Relaxed structures from a DFT study of SF6 adsorbed on bare Ir(111)

They can include metastable forms and reference structures, such as a clean host or a free molecule. Learned potentials proposed many of the starting structures, and made any amorphous part.

A slab (F6Ir64S), relaxed in r2SCAN+rVV10 with the first 32 atoms held:
71
Lattice="10.8437 0 0 -5.4218 9.3909 0 0 0 28" pbc="T T F"
Ir 0 1.565 5
Ir 2.711 1.565 5
Ir 5.422 1.565 5
Ir 8.133 1.565 5
Ir -1.355 3.913 5
Ir 1.355 3.913 5
Ir 4.066 3.913 5
Ir 6.777 3.913 5
Ir -2.711 6.261 5
Ir 0 6.261 5
Ir 2.711 6.261 5
Ir 5.422 6.261 5
Ir -4.066 8.608 5
Ir -1.355 8.608 5
Ir 1.355 8.608 5
Ir 4.066 8.608 5
Ir 1.355 0.783 7.213
Ir 4.066 0.783 7.213
Ir 6.777 0.783 7.213
Ir 9.488 0.783 7.213
Ir 0 3.13 7.213
Ir 2.711 3.13 7.213
Ir 5.422 3.13 7.213
Ir 8.133 3.13 7.213
Ir -1.355 5.478 7.213
Ir 1.355 5.478 7.213
Ir 4.066 5.478 7.213
Ir 6.777 5.478 7.213
Ir -2.711 7.826 7.213
Ir 0 7.826 7.213
Ir 2.711 7.826 7.213
Ir 5.422 7.826 7.213
Ir -1.35 2.344 9.393
Ir 1.361 2.344 9.393
Ir 4.072 2.344 9.393
Ir 6.783 2.344 9.393
Ir -2.705 4.692 9.392
Ir 0.005 4.693 9.393
Ir 2.716 4.692 9.393
Ir 5.427 4.692 9.393
Ir -4.061 7.04 9.392
Ir -1.35 7.04 9.392
Ir 1.362 7.04 9.392
Ir 4.072 7.04 9.392
Ir -5.416 9.387 9.393
Ir -2.706 9.388 9.393
Ir 0.006 9.387 9.393
Ir 2.717 9.388 9.392
Ir 0.005 1.562 11.564
Ir 2.716 1.562 11.565
Ir 5.427 1.562 11.565
Ir 8.138 1.562 11.565
Ir -1.351 3.909 11.562
Ir 1.362 3.909 11.563
Ir 4.071 3.91 11.565
Ir 6.782 3.91 11.565
Ir -2.706 6.258 11.564
Ir 0.005 6.26 11.561
Ir 2.716 6.258 11.564
Ir 5.427 6.258 11.564
Ir -4.061 8.605 11.565
Ir -1.35 8.606 11.565
Ir 1.36 8.606 11.565
Ir 4.071 8.605 11.565
F 0.013 6.233 14.705
F -1.259 4.403 14.81
F 0.962 4.223 14.884
S -0.119 5.021 15.71
F -1.199 5.82 16.528
F 1.019 5.64 16.601
F -0.25 3.813 16.707

A slab (F6Ir64S), relaxed in r2SCAN+rVV10 with the first 32 atoms held:
71
Lattice="10.8437 0 0 -5.4218 9.3909 0 0 0 28" pbc="T T F"
Ir 0 1.565 5
Ir 2.711 1.565 5
Ir 5.422 1.565 5
Ir 8.133 1.565 5
Ir -1.355 3.913 5
Ir 1.355 3.913 5
Ir 4.066 3.913 5
Ir 6.777 3.913 5
Ir -2.711 6.261 5
Ir 0 6.261 5
Ir 2.711 6.261 5
Ir 5.422 6.261 5
Ir -4.066 8.608 5
Ir -1.355 8.608 5
Ir 1.355 8.608 5
Ir 4.066 8.608 5
Ir 1.355 0.783 7.213
Ir 4.066 0.783 7.213
Ir 6.777 0.783 7.213
Ir 9.488 0.783 7.213
Ir 0 3.13 7.213
Ir 2.711 3.13 7.213
Ir 5.422 3.13 7.213
Ir 8.133 3.13 7.213
Ir -1.355 5.478 7.213
Ir 1.355 5.478 7.213
Ir 4.066 5.478 7.213
Ir 6.777 5.478 7.213
Ir -2.711 7.826 7.213
Ir 0 7.826 7.213
Ir 2.711 7.826 7.213
Ir 5.422 7.826 7.213
Ir -1.35 2.345 9.393
Ir 1.361 2.345 9.393
Ir 4.072 2.345 9.393
Ir 6.783 2.344 9.393
Ir -2.705 4.693 9.392
Ir 0.006 4.692 9.393
Ir 2.716 4.693 9.392
Ir 5.427 4.692 9.393
Ir -4.06 7.04 9.393
Ir -1.35 7.04 9.392
Ir 1.361 7.04 9.393
Ir 4.072 7.04 9.393
Ir -5.416 9.388 9.393
Ir -2.706 9.387 9.393
Ir 0.005 9.387 9.392
Ir 2.716 9.387 9.393
Ir 0.005 1.562 11.565
Ir 2.715 1.562 11.564
Ir 5.427 1.561 11.562
Ir 8.139 1.562 11.564
Ir -1.35 3.91 11.565
Ir 1.361 3.91 11.565
Ir 4.07 3.911 11.562
Ir 6.783 3.91 11.562
Ir -2.706 6.258 11.565
Ir 0.005 6.258 11.565
Ir 2.716 6.258 11.565
Ir 5.427 6.259 11.564
Ir -4.061 8.605 11.565
Ir -1.35 8.605 11.565
Ir 1.361 8.605 11.565
Ir 4.071 8.605 11.565
F 5.33 1.855 14.785
F 6.573 3.706 14.775
F 4.348 3.856 14.778
S 5.418 3.143 15.692
F 6.487 2.43 16.598
F 4.265 2.58 16.601
F 5.506 4.43 16.591

A slab (F6Ir64S), relaxed in r2SCAN+rVV10 with the first 32 atoms held:
71
Lattice="10.8437 0 0 -5.4218 9.3909 0 0 0 28" pbc="T T F"
Ir 0 1.565 5
Ir 2.711 1.565 5
Ir 5.422 1.565 5
Ir 8.133 1.565 5
Ir -1.355 3.913 5
Ir 1.355 3.913 5
Ir 4.066 3.913 5
Ir 6.777 3.913 5
Ir -2.711 6.261 5
Ir 0 6.261 5
Ir 2.711 6.261 5
Ir 5.422 6.261 5
Ir -4.066 8.608 5
Ir -1.355 8.608 5
Ir 1.355 8.608 5
Ir 4.066 8.608 5
Ir 1.355 0.783 7.213
Ir 4.066 0.783 7.213
Ir 6.777 0.783 7.213
Ir 9.488 0.783 7.213
Ir 0 3.13 7.213
Ir 2.711 3.13 7.213
Ir 5.422 3.13 7.213
Ir 8.133 3.13 7.213
Ir -1.355 5.478 7.213
Ir 1.355 5.478 7.213
Ir 4.066 5.478 7.213
Ir 6.777 5.478 7.213
Ir -2.711 7.826 7.213
Ir 0 7.826 7.213
Ir 2.711 7.826 7.213
Ir 5.422 7.826 7.213
Ir -1.35 2.345 9.393
Ir 1.361 2.344 9.393
Ir 4.072 2.345 9.393
Ir 6.783 2.345 9.393
Ir -2.705 4.692 9.393
Ir 0.006 4.692 9.393
Ir 2.716 4.692 9.393
Ir 5.427 4.692 9.393
Ir -4.061 7.04 9.393
Ir -1.35 7.04 9.393
Ir 1.361 7.04 9.392
Ir 4.072 7.04 9.392
Ir -5.416 9.388 9.392
Ir -2.706 9.388 9.392
Ir 0.005 9.388 9.393
Ir 2.717 9.388 9.393
Ir 0.005 1.562 11.565
Ir 2.716 1.562 11.565
Ir 5.427 1.562 11.565
Ir 8.138 1.562 11.565
Ir -1.35 3.91 11.565
Ir 1.361 3.91 11.564
Ir 4.071 3.91 11.565
Ir 6.782 3.91 11.565
Ir -2.706 6.258 11.565
Ir 0.004 6.257 11.563
Ir 2.718 6.257 11.562
Ir 5.427 6.258 11.565
Ir -4.061 8.605 11.565
Ir -1.35 8.605 11.564
Ir 1.361 8.607 11.562
Ir 4.072 8.606 11.564
F 0.394 6.382 14.807
F 2.621 6.492 14.762
F 1.412 8.366 14.779
S 1.493 7.084 15.696
F 1.576 5.803 16.604
F 0.368 7.675 16.621
F 2.592 7.784 16.575

A slab (F6Ir64S), relaxed in r2SCAN+rVV10 with the first 32 atoms held:
71
Lattice="10.8437 0 0 -5.4218 9.3909 0 0 0 28" pbc="T T F"
Ir 0 1.565 5
Ir 2.711 1.565 5
Ir 5.422 1.565 5
Ir 8.133 1.565 5
Ir -1.355 3.913 5
Ir 1.355 3.913 5
Ir 4.066 3.913 5
Ir 6.777 3.913 5
Ir -2.711 6.261 5
Ir 0 6.261 5
Ir 2.711 6.261 5
Ir 5.422 6.261 5
Ir -4.066 8.608 5
Ir -1.355 8.608 5
Ir 1.355 8.608 5
Ir 4.066 8.608 5
Ir 1.355 0.783 7.213
Ir 4.066 0.783 7.213
Ir 6.777 0.783 7.213
Ir 9.488 0.783 7.213
Ir 0 3.13 7.213
Ir 2.711 3.13 7.213
Ir 5.422 3.13 7.213
Ir 8.133 3.13 7.213
Ir -1.355 5.478 7.213
Ir 1.355 5.478 7.213
Ir 4.066 5.478 7.213
Ir 6.777 5.478 7.213
Ir -2.711 7.826 7.213
Ir 0 7.826 7.213
Ir 2.711 7.826 7.213
Ir 5.422 7.826 7.213
Ir -1.35 2.344 9.376
Ir 1.362 2.346 9.379
Ir 4.074 2.341 9.385
Ir 6.781 2.34 9.382
Ir -2.703 4.696 9.382
Ir 0.005 4.705 9.402
Ir 2.711 4.698 9.384
Ir 5.427 4.692 9.383
Ir -4.057 7.04 9.384
Ir 4.064 7.041 9.384
Ir -5.417 9.386 9.379
Ir -2.695 9.381 9.406
Ir 2.705 9.381 9.402
Ir -1.338 7.049 9.452
Ir 1.345 7.049 9.452
Ir 0.004 9.373 9.452
Ir 2.703 1.587 11.549
Ir 8.145 1.585 11.548
Ir -1.367 3.892 11.548
Ir -4.089 8.604 11.549
Ir 0.001 1.564 11.555
Ir 5.426 1.604 11.554
Ir 1.373 3.889 11.55
Ir 4.074 3.912 11.56
Ir 6.782 3.91 11.56
Ir -2.742 6.237 11.554
Ir 0.007 6.219 11.615
Ir 2.754 6.236 11.555
Ir 5.426 6.254 11.56
Ir -1.385 8.625 11.618
Ir 1.395 8.622 11.615
Ir 4.096 8.605 11.55
F -0.001 5.92 13.629
F -1.65 8.778 13.628
F 1.649 8.779 13.629
S 0.004 7.823 14.819
F -1.138 7.163 15.662
F 1.15 7.162 15.655
F 0.006 9.143 15.661

A slab (F6Ir64S), relaxed in rev-vdW-DF2 with the first 32 atoms held:
71
Lattice="10.9141 0 0 -5.4571 9.4519 0 0 0 28.182" pbc="T T F"
Ir 0 1.575 5.033
Ir 2.729 1.575 5.033
Ir 5.457 1.575 5.033
Ir 8.186 1.575 5.033
Ir -1.364 3.938 5.033
Ir 1.364 3.938 5.033
Ir 4.092 3.938 5.033
Ir 6.821 3.938 5.033
Ir -2.729 6.302 5.033
Ir 0 6.302 5.033
Ir 2.729 6.302 5.033
Ir 5.457 6.302 5.033
Ir -4.092 8.664 5.033
Ir -1.364 8.664 5.033
Ir 1.364 8.664 5.033
Ir 4.092 8.664 5.033
Ir 1.364 0.788 7.26
Ir 4.092 0.788 7.26
Ir 6.821 0.788 7.26
Ir 9.55 0.788 7.26
Ir 0 3.15 7.26
Ir 2.729 3.15 7.26
Ir 5.457 3.15 7.26
Ir 8.186 3.15 7.26
Ir -1.364 5.514 7.26
Ir 1.364 5.514 7.26
Ir 4.092 5.514 7.26
Ir 6.821 5.514 7.26
Ir -2.729 7.877 7.26
Ir 0 7.877 7.26
Ir 2.729 7.877 7.26
Ir 5.457 7.877 7.26
Ir -1.359 2.36 9.454
Ir 1.369 2.36 9.454
Ir 4.097 2.36 9.453
Ir 6.826 2.36 9.453
Ir -2.723 4.724 9.453
Ir 0.005 4.723 9.454
Ir 2.733 4.724 9.453
Ir 5.462 4.724 9.453
Ir -4.088 7.087 9.454
Ir -1.36 7.086 9.454
Ir 1.369 7.086 9.454
Ir 4.097 7.087 9.454
Ir -5.452 9.449 9.454
Ir -2.724 9.449 9.454
Ir 0.005 9.449 9.453
Ir 2.733 9.449 9.454
Ir 0.004 1.573 11.64
Ir 2.732 1.573 11.64
Ir 5.461 1.573 11.638
Ir 8.19 1.573 11.64
Ir -1.361 3.936 11.64
Ir 1.368 3.936 11.64
Ir 4.096 3.937 11.638
Ir 6.826 3.937 11.638
Ir -2.725 6.299 11.64
Ir 0.004 6.299 11.64
Ir 2.732 6.299 11.64
Ir 5.461 6.3 11.639
Ir -4.089 8.662 11.64
Ir -1.361 8.662 11.64
Ir 1.368 8.662 11.64
Ir 4.096 8.662 11.64
F 6.599 3.843 15.023
F 4.344 3.916 15.013
F 5.409 1.928 15.058
S 5.447 3.248 15.954
F 5.486 4.567 16.844
F 6.549 2.581 16.889
F 4.297 2.653 16.879

A slab (F6Ir64S), relaxed in vdW-DF2 with the first 32 atoms held:
71
Lattice="11.2731 0 0 -5.6365 9.7628 0 0 0 29.1088" pbc="T T F"
Ir 0 1.627 5.198
Ir 2.818 1.627 5.198
Ir 5.637 1.627 5.198
Ir 8.455 1.627 5.198
Ir -1.409 4.068 5.198
Ir 1.409 4.068 5.198
Ir 4.227 4.068 5.198
Ir 7.045 4.068 5.198
Ir -2.818 6.509 5.198
Ir 0 6.509 5.198
Ir 2.818 6.509 5.198
Ir 5.637 6.509 5.198
Ir -4.227 8.949 5.198
Ir -1.409 8.949 5.198
Ir 1.409 8.949 5.198
Ir 4.227 8.949 5.198
Ir 1.409 0.814 7.499
Ir 4.227 0.814 7.499
Ir 7.045 0.814 7.499
Ir 9.864 0.814 7.499
Ir 0 3.254 7.499
Ir 2.818 3.254 7.499
Ir 5.637 3.254 7.499
Ir 8.455 3.254 7.499
Ir -1.409 5.695 7.499
Ir 1.409 5.695 7.499
Ir 4.227 5.695 7.499
Ir 7.045 5.695 7.499
Ir -2.818 8.136 7.499
Ir 0 8.136 7.499
Ir 2.818 8.136 7.499
Ir 5.637 8.136 7.499
Ir 0.001 -0.001 9.76
Ir 2.82 -0.001 9.76
Ir 8.456 -0.001 9.76
Ir -1.407 2.44 9.76
Ir 1.41 2.44 9.76
Ir 4.229 2.44 9.76
Ir 7.047 2.44 9.76
Ir -2.816 4.881 9.759
Ir 0.002 4.881 9.76
Ir 2.819 4.881 9.76
Ir 5.638 4.881 9.759
Ir -4.226 7.322 9.76
Ir -1.408 7.322 9.76
Ir 1.41 7.321 9.76
Ir 4.229 7.322 9.76
Ir 0.001 9.761 9.759
Ir 0.002 1.626 12.022
Ir 2.82 1.626 12.022
Ir 5.639 1.624 12.02
Ir 8.458 1.625 12.022
Ir -1.407 4.067 12.022
Ir 1.411 4.067 12.022
Ir 4.227 4.068 12.019
Ir 7.051 4.068 12.018
Ir -2.816 6.508 12.022
Ir 0.002 6.508 12.022
Ir 2.821 6.508 12.022
Ir 5.638 6.509 12.021
Ir -4.225 8.948 12.022
Ir -1.407 8.948 12.022
Ir 1.411 8.948 12.023
Ir 4.229 8.948 12.022
F 4.575 3.978 15.348
F 6.88 4.024 15.302
F 5.769 2.007 15.407
S 5.759 3.375 16.3
F 6.941 2.773 17.237
F 5.75 4.742 17.178
F 4.641 2.727 17.284

A slab (F6Ir64S), relaxed in rev-vdW-DF2 with the first 32 atoms held:
71
Lattice="10.9141 0 0 -5.4571 9.4519 0 0 0 28.182" pbc="T T F"
Ir 0 1.575 5.033
Ir 2.729 1.575 5.033
Ir 5.457 1.575 5.033
Ir 8.186 1.575 5.033
Ir -1.364 3.938 5.033
Ir 1.364 3.938 5.033
Ir 4.092 3.938 5.033
Ir 6.821 3.938 5.033
Ir -2.729 6.302 5.033
Ir 0 6.302 5.033
Ir 2.729 6.302 5.033
Ir 5.457 6.302 5.033
Ir -4.092 8.664 5.033
Ir -1.364 8.664 5.033
Ir 1.364 8.664 5.033
Ir 4.092 8.664 5.033
Ir 1.364 0.788 7.26
Ir 4.092 0.788 7.26
Ir 6.821 0.788 7.26
Ir 9.55 0.788 7.26
Ir 0 3.15 7.26
Ir 2.729 3.15 7.26
Ir 5.457 3.15 7.26
Ir 8.186 3.15 7.26
Ir -1.364 5.514 7.26
Ir 1.364 5.514 7.26
Ir 4.092 5.514 7.26
Ir 6.821 5.514 7.26
Ir -2.729 7.877 7.26
Ir 0 7.877 7.26
Ir 2.729 7.877 7.26
Ir 5.457 7.877 7.26
Ir 1.367 2.371 9.441
Ir 4.096 2.359 9.438
Ir 6.826 2.362 9.438
Ir 5.459 4.725 9.441
Ir -4.082 7.083 9.44
Ir -5.454 9.449 9.429
Ir 2.725 9.445 9.436
Ir -1.358 2.381 9.465
Ir -2.702 4.719 9.47
Ir -0.007 4.738 9.501
Ir 2.723 4.749 9.469
Ir -1.348 7.092 9.496
Ir 1.363 7.072 9.497
Ir 4.076 7.08 9.465
Ir -2.712 9.44 9.465
Ir -0.013 9.432 9.472
Ir 0.019 1.548 11.624
Ir 2.724 1.594 11.621
Ir 5.471 1.597 11.623
Ir 8.175 1.562 11.619
Ir 1.394 3.888 11.624
Ir 4.112 3.913 11.627
Ir 6.797 3.931 11.629
Ir -2.784 6.31 11.624
Ir 5.479 6.294 11.618
Ir -4.127 8.66 11.623
Ir 1.397 8.707 11.624
Ir 4.099 8.691 11.621
Ir -1.382 3.906 11.677
Ir 2.773 6.293 11.683
Ir -1.374 8.699 11.68
Ir -0.001 6.296 11.914
F -1.433 3.845 13.654
F 2.844 6.304 13.658
F -1.44 8.77 13.655
S -0.003 6.303 13.987
F 0.662 5.155 14.834
F -1.333 6.305 14.83
F 0.66 7.459 14.826

A slab (F6Ir64S), relaxed in vdW-DF2 with the first 32 atoms held:
71
Lattice="11.2731 0 0 -5.6365 9.7628 0 0 0 29.1088" pbc="T T F"
Ir 0 1.627 5.198
Ir 2.818 1.627 5.198
Ir 5.637 1.627 5.198
Ir 8.455 1.627 5.198
Ir -1.409 4.068 5.198
Ir 1.409 4.068 5.198
Ir 4.227 4.068 5.198
Ir 7.045 4.068 5.198
Ir -2.818 6.509 5.198
Ir 0 6.509 5.198
Ir 2.818 6.509 5.198
Ir 5.637 6.509 5.198
Ir -4.227 8.949 5.198
Ir -1.409 8.949 5.198
Ir 1.409 8.949 5.198
Ir 4.227 8.949 5.198
Ir 1.409 0.814 7.499
Ir 4.227 0.814 7.499
Ir 7.045 0.814 7.499
Ir 9.864 0.814 7.499
Ir 0 3.254 7.499
Ir 2.818 3.254 7.499
Ir 5.637 3.254 7.499
Ir 8.455 3.254 7.499
Ir -1.409 5.695 7.499
Ir 1.409 5.695 7.499
Ir 4.227 5.695 7.499
Ir 7.045 5.695 7.499
Ir -2.818 8.136 7.499
Ir 0 8.136 7.499
Ir 2.818 8.136 7.499
Ir 5.637 8.136 7.499
Ir 4.228 2.439 9.74
Ir 7.048 2.441 9.739
Ir 1.411 2.453 9.743
Ir 5.636 4.881 9.743
Ir -4.218 7.315 9.742
Ir 2.809 9.757 9.738
Ir 5.636 9.761 9.729
Ir -1.403 2.467 9.774
Ir -2.786 4.877 9.779
Ir -0.014 4.899 9.821
Ir 2.806 4.913 9.78
Ir -1.392 7.33 9.812
Ir 1.403 7.301 9.815
Ir 4.201 7.312 9.774
Ir -2.801 9.749 9.772
Ir -0.019 9.735 9.782
Ir 0.024 1.592 12.001
Ir 8.44 1.61 11.995
Ir 2.811 1.652 11.998
Ir 5.656 1.655 12.001
Ir 1.446 4.006 12.003
Ir 4.248 4.035 12.005
Ir 7.012 4.062 12.007
Ir -2.889 6.52 12.002
Ir 5.664 6.5 11.994
Ir -4.274 8.944 12
Ir 1.447 9.006 12.002
Ir 4.234 8.986 11.997
Ir -1.433 4.028 12.06
Ir 2.873 6.5 12.067
Ir -1.425 8.992 12.063
Ir 0 6.5 12.353
F -1.487 3.965 14.077
F 2.94 6.515 14.083
F -1.489 9.06 14.078
S -0.005 6.508 14.462
F 0.676 5.331 15.336
F -1.367 6.508 15.335
F 0.673 7.689 15.334
